Relaxed structures: Fm-3m NdSe(100) on Pbca ZnSb(010)

6 cells of NdSe(100) on 2 of ZnSb(010), with [011] along [001]; the film is strained by −1.9% and −3.9% in the plane and +0.8% along its normal. The learned potential PET-MAD placed the film on the substrate, for up to three pairs of terminations. DFT then relaxed up to 6 Å on each side of the interface, with the rest of the substrate held and the rest of the film rigid, and the same atoms of each slab alone.

The interface (24 Nd, 48 Sb, 24 Se and 48 Zn atoms), relaxed in r2SCAN+rVV10:
144
Lattice="0 8.0971 0 -12.3881 0 0 0 0 48" pbc="T T F"
Sb -11.53 0.856 7.224
Sb -5.336 0.856 7.224
Sb -8.433 3.196 7.222
Sb -2.239 3.196 7.222
Zn -6.75 4.98 8.181
Zn -0.556 4.98 8.181
Zn -9.844 7.169 8.186
Zn -3.65 7.169 8.186
Sb -10.257 4.704 8.798
Sb -4.063 4.704 8.798
Sb -7.156 7.444 8.8
Sb -0.962 7.444 8.8
Zn -9.204 1.381 8.974
Zn -3.01 1.381 8.974
Zn -12.303 2.669 8.977
Zn -6.108 2.669 8.977
Zn -9.092 5.067 11.163
Zn -2.898 5.067 11.163
Zn -12.187 7.082 11.168
Zn -5.993 7.082 11.168
Sb -10.209 0.886 11.378
Sb -4.015 0.886 11.378
Sb -7.113 3.166 11.381
Sb -0.919 3.166 11.381
Sb -11.507 4.934 12.627
Sb -5.313 4.934 12.627
Sb -8.41 7.211 12.627
Sb -2.216 7.211 12.627
Zn -6.435 1.024 12.796
Zn -0.241 1.024 12.796
Zn -9.532 3.025 12.796
Zn -3.338 3.025 12.796
Zn -6.435 5.072 15.025
Zn -0.241 5.072 15.025
Zn -9.532 7.073 15.025
Zn -3.338 7.073 15.025
Sb -11.507 0.886 15.194
Sb -5.313 0.886 15.194
Sb -8.41 3.163 15.194
Sb -2.216 3.163 15.194
Sb -10.172 4.934 16.473
Sb -3.978 4.934 16.473
Sb -7.075 7.211 16.473
Sb -0.881 7.211 16.473
Zn -9.05 1.024 16.641
Zn -2.856 1.024 16.641
Zn -12.147 3.025 16.641
Zn -5.953 3.025 16.641
Zn -9.05 5.072 18.871
Zn -2.856 5.072 18.871
Zn -12.147 7.073 18.871
Zn -5.953 7.073 18.871
Sb -10.172 0.886 19.04
Sb -3.978 0.886 19.04
Sb -7.075 3.163 19.04
Sb -0.881 3.163 19.04
Sb -11.507 4.934 20.318
Sb -5.313 4.934 20.318
Sb -8.41 7.211 20.318
Sb -2.216 7.211 20.318
Zn -6.435 1.024 20.487
Zn -0.241 1.024 20.487
Zn -9.532 3.025 20.487
Zn -3.338 3.025 20.487
Zn -6.435 5.072 22.717
Zn -0.241 5.072 22.717
Zn -9.532 7.073 22.717
Zn -3.338 7.073 22.717
Sb -11.507 0.886 22.885
Sb -5.313 0.886 22.885
Sb -8.41 3.163 22.885
Sb -2.216 3.163 22.885
Sb -10.209 4.938 24.105
Sb -3.995 4.936 24.145
Sb -7.126 7.225 24.129
Sb -0.851 7.222 24.22
Zn -2.814 0.992 24.267
Zn -5.951 3.04 24.286
Zn -9.116 1.042 24.413
Zn -12.165 3.019 24.39
Zn -9.218 5.175 26.524
Sb -4.092 0.715 26.553
Sb -7.215 3.369 26.616
Zn -3.053 4.969 26.616
Zn -6.12 7.086 26.56
Zn -12.296 7.417 26.744
Sb -0.923 3.43 26.835
Sb -10.274 1.127 26.897
Sb -5.341 4.929 28.031
Zn -6.664 1.252 28.064
Sb -11.419 5.167 28.054
Sb -2.217 7.267 28.11
Sb -8.423 7.35 28.055
Zn -2.268 1.856 28.407
Zn -9.375 3.288 28.488
Zn -4.647 2.146 28.969
Nd -10.953 0.06 30.033
Nd -2.714 4.422 30.125
Nd -7.025 4.12 30.594
Nd -6.822 0.181 30.944
Nd -2.789 0.297 31.096
Nd -10.912 4.204 31.078
Se -0.646 2.251 31.261
Se -4.783 6.196 31.43
Se -0.655 6.323 31.399
Se -9.023 1.975 31.465
Se -8.959 6.281 31.471
Se -4.786 2.435 31.606
Se -2.774 0.224 34.247
Se -11.032 0.216 34.315
Se -6.871 0.206 34.251
Nd -0.692 2.24 34.324
Se -11.016 4.26 34.268
Se -6.912 4.265 34.251
Se -2.746 4.266 34.319
Nd -8.961 2.212 34.38
Nd -8.975 6.302 34.397
Nd -4.816 6.269 34.391
Nd -0.695 6.298 34.364
Nd -4.825 2.261 34.464
Se -8.947 2.243 37.32
Se -4.817 2.243 37.32
Se -0.688 2.243 37.32
Se -8.947 6.291 37.32
Se -4.817 6.291 37.32
Se -0.688 6.291 37.32
Nd -11.012 0.217 37.36
Nd -6.883 0.217 37.36
Nd -2.753 0.217 37.36
Nd -11.012 4.265 37.36
Nd -6.883 4.265 37.36
Nd -2.753 4.265 37.36
Nd -8.948 2.245 40.251
Nd -4.819 2.245 40.251
Nd -0.689 2.245 40.251
Nd -8.948 6.294 40.251
Nd -4.819 6.294 40.251
Nd -0.689 6.294 40.251
Se -11.012 0.222 40.625
Se -6.883 0.222 40.625
Se -2.753 0.222 40.625
Se -11.012 4.27 40.625
Se -6.883 4.27 40.625
Se -2.753 4.27 40.625

The strained slab of Fm-3m NdSe(100) alone (24 Nd and 24 Se atoms), relaxed in r2SCAN+rVV10:
48
Lattice="0 8.0971 0 -12.3881 0 0 0 0 23.04" pbc="T T F"
Se -9.025 2.317 6.688
Se -4.896 2.317 6.688
Se -0.766 2.317 6.688
Se -9.025 6.365 6.688
Se -4.896 6.365 6.688
Se -0.766 6.365 6.688
Nd -11.089 0.292 7.256
Nd -6.96 0.292 7.256
Nd -2.831 0.292 7.256
Nd -11.089 4.341 7.256
Nd -6.96 4.341 7.256
Nd -2.831 4.341 7.256
Nd -9.025 2.316 9.768
Nd -4.895 2.316 9.768
Nd -0.766 2.316 9.768
Nd -9.025 6.364 9.768
Nd -4.895 6.364 9.768
Nd -0.766 6.365 9.768
Se -11.089 0.292 10.162
Se -6.96 0.291 10.162
Se -2.83 0.292 10.162
Se -11.089 4.34 10.162
Se -6.96 4.34 10.162
Se -2.83 4.34 10.162
Se -9.023 2.315 13.021
Se -4.894 2.315 13.021
Se -0.765 2.315 13.021
Se -9.023 6.363 13.021
Se -4.894 6.363 13.021
Se -0.765 6.363 13.021
Nd -11.088 0.289 13.061
Nd -6.959 0.289 13.061
Nd -2.83 0.289 13.061
Nd -11.088 4.338 13.061
Nd -6.959 4.338 13.061
Nd -2.83 4.338 13.061
Nd -9.024 2.317 15.952
Nd -4.895 2.317 15.952
Nd -0.766 2.317 15.952
Nd -9.024 6.366 15.952
Nd -4.895 6.366 15.952
Nd -0.766 6.366 15.952
Se -11.088 0.294 16.326
Se -6.959 0.294 16.326
Se -2.83 0.294 16.326
Se -11.088 4.342 16.326
Se -6.959 4.342 16.326
Se -2.83 4.342 16.326
